Relaxed surfaces of YGaCo (Pnma)

Miller indices refer to the conventional cell with roughly a = 7.0 Å, b = 4.4 Å, c = 6.9 Å. A slab's termination, or an adsorbate's site, needn't be the most stable one. Unless it was free, the lattice is the bulk crystal's, which may come from another functional.

A (101) slab (8 Co, 8 Ga and 8 Y atoms), relaxed in RPBE:
24
Lattice="4.4506 0 0 0 9.9572 0 0 0 23.5132" pbc="T T F"
Y 3.338 8.506 7.728
Y 1.113 3.222 7.835
Ga 3.338 5.426 7.804
Co 1.113 0.302 8.463
Ga 3.338 1.352 8.653
Co 1.113 5.895 8.753
Co 3.338 3.708 9.565
Ga 1.113 8.231 9.746
Co 3.338 9.294 10.328
Ga 1.113 4.362 10.713
Y 3.338 6.416 10.691
Y 1.113 1.24 10.859
Y 3.338 3.371 12.654
Ga 3.338 0.249 12.8
Y 1.113 8.152 12.822
Co 1.113 5.274 13.185
Ga 3.338 6.337 13.767
Co 1.113 0.903 13.949
Co 3.338 8.673 14.76
Ga 1.113 3.259 14.861
Co 3.338 4.309 15.05
Y 3.338 1.388 15.678
Ga 1.113 9.142 15.709
Y 1.113 6.062 15.785

A (101) slab with H added as an adsorbate (16 Co, 16 Ga, 1 H and 16 Y atoms), relaxed in RPBE with the first 24 atoms held:
49
Lattice="8.9012 0 0 0 9.9572 0 0 0 23.5132" pbc="T T F"
Y 3.338 8.506 6.478
Y 7.789 8.506 6.478
Y 1.113 3.222 6.585
Y 5.563 3.222 6.585
Ga 3.338 5.426 6.554
Ga 7.789 5.426 6.554
Co 1.113 0.302 7.213
Co 5.563 0.302 7.213
Ga 3.338 1.352 7.403
Ga 7.789 1.352 7.403
Co 1.113 5.895 7.503
Co 5.563 5.895 7.503
Co 3.338 3.708 8.315
Co 7.789 3.708 8.315
Ga 1.113 8.231 8.496
Ga 5.563 8.231 8.496
Co 3.338 9.294 9.078
Co 7.789 9.294 9.078
Y 3.338 6.416 9.441
Y 7.789 6.416 9.441
Ga 1.113 4.362 9.463
Ga 5.563 4.362 9.463
Y 1.113 1.24 9.609
Y 5.563 1.24 9.609
Y 3.338 3.383 11.372
Y 7.789 3.369 11.399
Ga 3.338 0.248 11.533
Ga 7.789 0.24 11.536
Y 1.111 8.135 11.58
Y 5.565 8.135 11.58
Co 1.126 5.26 11.953
Co 5.55 5.26 11.953
Ga 3.338 6.314 12.504
Ga 7.789 6.338 12.562
Co 1.106 0.88 12.682
Co 5.57 0.88 12.682
Co 3.338 8.68 13.484
Co 7.789 8.68 13.5
Ga 1.128 3.252 13.552
Ga 5.548 3.252 13.552
Co 7.789 4.287 13.78
Co 3.338 4.354 13.943
Y 3.338 1.424 14.378
Y 7.789 1.396 14.405
Ga 1.125 9.131 14.449
Ga 5.551 9.131 14.449
Y 1.194 6.051 14.585
Y 5.481 6.051 14.585
H 3.338 5.211 15.326

A (101) slab with H added as an adsorbate (16 Co, 16 Ga, 1 H and 16 Y atoms), relaxed in RPBE with the first 24 atoms held:
49
Lattice="8.9012 0 0 0 9.9572 0 0 0 23.5132" pbc="T T F"
Y 3.338 8.506 6.478
Y 7.789 8.506 6.478
Y 1.113 3.222 6.585
Y 5.563 3.222 6.585
Ga 3.338 5.426 6.554
Ga 7.789 5.426 6.554
Co 1.113 0.302 7.213
Co 5.563 0.302 7.213
Ga 3.338 1.352 7.403
Ga 7.789 1.352 7.403
Co 1.113 5.895 7.503
Co 5.563 5.895 7.503
Co 3.338 3.708 8.315
Co 7.789 3.708 8.315
Ga 1.113 8.231 8.496
Ga 5.563 8.231 8.496
Co 3.338 9.294 9.078
Co 7.789 9.294 9.078
Y 3.338 6.416 9.441
Y 7.789 6.416 9.441
Ga 1.113 4.362 9.463
Ga 5.563 4.362 9.463
Y 1.113 1.24 9.609
Y 5.563 1.24 9.609
Y 3.336 3.374 11.349
Y 7.792 3.374 11.36
Ga 7.787 0.246 11.547
Ga 3.336 0.247 11.56
Y 1.115 8.143 11.58
Y 5.559 8.143 11.58
Co 5.543 5.247 11.949
Co 1.135 5.247 11.953
Ga 3.338 6.32 12.53
Ga 7.788 6.341 12.534
Co 1.117 0.887 12.708
Co 5.554 0.884 12.709
Ga 1.091 3.243 13.51
Ga 5.581 3.239 13.492
Co 3.336 8.663 13.506
Co 7.788 8.682 13.509
Co 7.784 4.297 13.772
Co 3.331 4.305 13.921
Y 7.785 1.395 14.411
Y 3.336 1.483 14.44
Ga 1.126 9.132 14.467
Ga 5.547 9.128 14.467
Y 1.12 6.022 14.561
Y 5.553 6.014 14.562
H 3.391 3.788 15.398

A (101) slab with N added as an adsorbate (16 Co, 16 Ga, 1 N and 16 Y atoms), relaxed in RPBE with the first 24 atoms held:
49
Lattice="8.9012 0 0 0 9.9572 0 0 0 23.5132" pbc="T T F"
Y 3.338 8.506 6.478
Y 7.789 8.506 6.478
Y 1.113 3.222 6.585
Y 5.563 3.222 6.585
Ga 3.338 5.426 6.554
Ga 7.789 5.426 6.554
Co 1.113 0.302 7.213
Co 5.563 0.302 7.213
Ga 3.338 1.352 7.403
Ga 7.789 1.352 7.403
Co 1.113 5.895 7.503
Co 5.563 5.895 7.503
Co 3.338 3.708 8.315
Co 7.789 3.708 8.315
Ga 1.113 8.231 8.496
Ga 5.563 8.231 8.496
Co 3.338 9.294 9.078
Co 7.789 9.294 9.078
Y 3.338 6.416 9.441
Y 7.789 6.416 9.441
Ga 1.113 4.362 9.463
Ga 5.563 4.362 9.463
Y 1.113 1.24 9.609
Y 5.563 1.24 9.609
Y 7.789 3.371 11.408
Ga 7.789 0.282 11.536
Y 3.338 3.393 11.455
Ga 3.338 0.261 11.583
Y 1.105 8.184 11.584
Y 5.571 8.184 11.584
Co 1.077 5.286 11.92
Co 5.599 5.286 11.92
Ga 3.338 6.291 12.347
Ga 7.789 6.376 12.492
Co 1.097 0.975 12.687
Co 5.579 0.975 12.687
Co 7.789 8.752 13.498
Ga 1.154 3.349 13.636
Ga 5.522 3.349 13.636
Co 7.789 4.346 13.764
Co 3.338 4.521 13.971
Co 3.338 8.186 14.009
Y 3.338 1.416 14.378
Y 7.789 1.479 14.435
N 3.338 6.385 14.527
Ga 1.113 9.242 14.454
Ga 5.562 9.242 14.454
Y 1.045 6.209 14.592
Y 5.63 6.209 14.592

A (101) slab with N added as an adsorbate (16 Co, 16 Ga, 1 N and 16 Y atoms), relaxed in RPBE with the first 24 atoms held:
49
Lattice="8.9012 0 0 0 9.9572 0 0 0 23.5132" pbc="T T F"
Y 3.338 8.506 6.478
Y 7.789 8.506 6.478
Y 1.113 3.222 6.585
Y 5.563 3.222 6.585
Ga 3.338 5.426 6.554
Ga 7.789 5.426 6.554
Co 1.113 0.302 7.213
Co 5.563 0.302 7.213
Ga 3.338 1.352 7.403
Ga 7.789 1.352 7.403
Co 1.113 5.895 7.503
Co 5.563 5.895 7.503
Co 3.338 3.708 8.315
Co 7.789 3.708 8.315
Ga 1.113 8.231 8.496
Ga 5.563 8.231 8.496
Co 3.338 9.294 9.078
Co 7.789 9.294 9.078
Y 3.338 6.416 9.441
Y 7.789 6.416 9.441
Ga 1.113 4.362 9.463
Ga 5.563 4.362 9.463
Y 1.113 1.24 9.609
Y 5.563 1.24 9.609
Y 7.749 3.368 11.337
Y 3.376 3.393 11.376
Ga 7.783 0.229 11.544
Ga 3.32 0.289 11.592
Y 1.127 8.129 11.582
Y 5.544 8.145 11.582
Co 1.107 5.224 11.914
Co 5.55 5.277 11.921
Ga 7.815 6.335 12.516
Ga 3.322 6.36 12.585
Co 5.54 0.905 12.683
Co 1.102 0.783 12.752
Ga 1.01 3.124 13.412
Ga 5.575 3.228 13.545
Co 3.299 8.714 13.492
Co 7.733 8.661 13.521
Co 7.764 4.287 13.727
Co 3.511 4.373 13.868
Y 7.743 1.326 14.414
Y 5.638 6.073 14.528
Ga 1.078 9.006 14.502
Ga 5.479 9.16 14.454
Y 3.165 1.514 14.608
Y 1.077 5.727 14.685
N 2.318 3.684 14.974

A (101) slab (16 Co, 16 Ga and 16 Y atoms), relaxed in RPBE with the first 24 atoms held:
48
Lattice="8.9012 0 0 0 9.9572 0 0 0 23.5132" pbc="T T F"
Y 3.338 8.506 6.478
Y 7.789 8.506 6.478
Y 1.113 3.222 6.585
Y 5.563 3.222 6.585
Ga 3.338 5.426 6.554
Ga 7.789 5.426 6.554
Co 1.113 0.302 7.213
Co 5.563 0.302 7.213
Ga 3.338 1.352 7.403
Ga 7.789 1.352 7.403
Co 1.113 5.895 7.503
Co 5.563 5.895 7.503
Co 3.338 3.708 8.315
Co 7.789 3.708 8.315
Ga 1.113 8.231 8.496
Ga 5.563 8.231 8.496
Co 3.338 9.294 9.078
Co 7.789 9.294 9.078
Y 3.338 6.416 9.441
Y 7.789 6.416 9.441
Ga 1.113 4.362 9.463
Ga 5.563 4.362 9.463
Y 1.113 1.24 9.609
Y 5.563 1.24 9.609
Y 3.338 3.379 11.407
Y 7.789 3.378 11.412
Ga 3.338 0.256 11.554
Ga 7.789 0.259 11.555
Y 1.111 8.163 11.571
Y 5.565 8.163 11.571
Co 1.113 5.288 11.935
Co 5.562 5.288 11.935
Ga 3.338 6.35 12.512
Ga 7.789 6.353 12.518
Co 1.111 0.93 12.703
Co 5.565 0.93 12.703
Co 3.338 8.684 13.519
Co 7.789 8.687 13.516
Ga 1.113 3.276 13.62
Ga 5.563 3.276 13.62
Co 3.338 4.33 13.804
Co 7.789 4.332 13.802
Y 3.338 1.404 14.435
Y 7.789 1.404 14.436
Y 1.12 6.076 14.537
Y 5.556 6.076 14.537
Ga 1.113 9.16 14.462
Ga 5.563 9.16 14.462
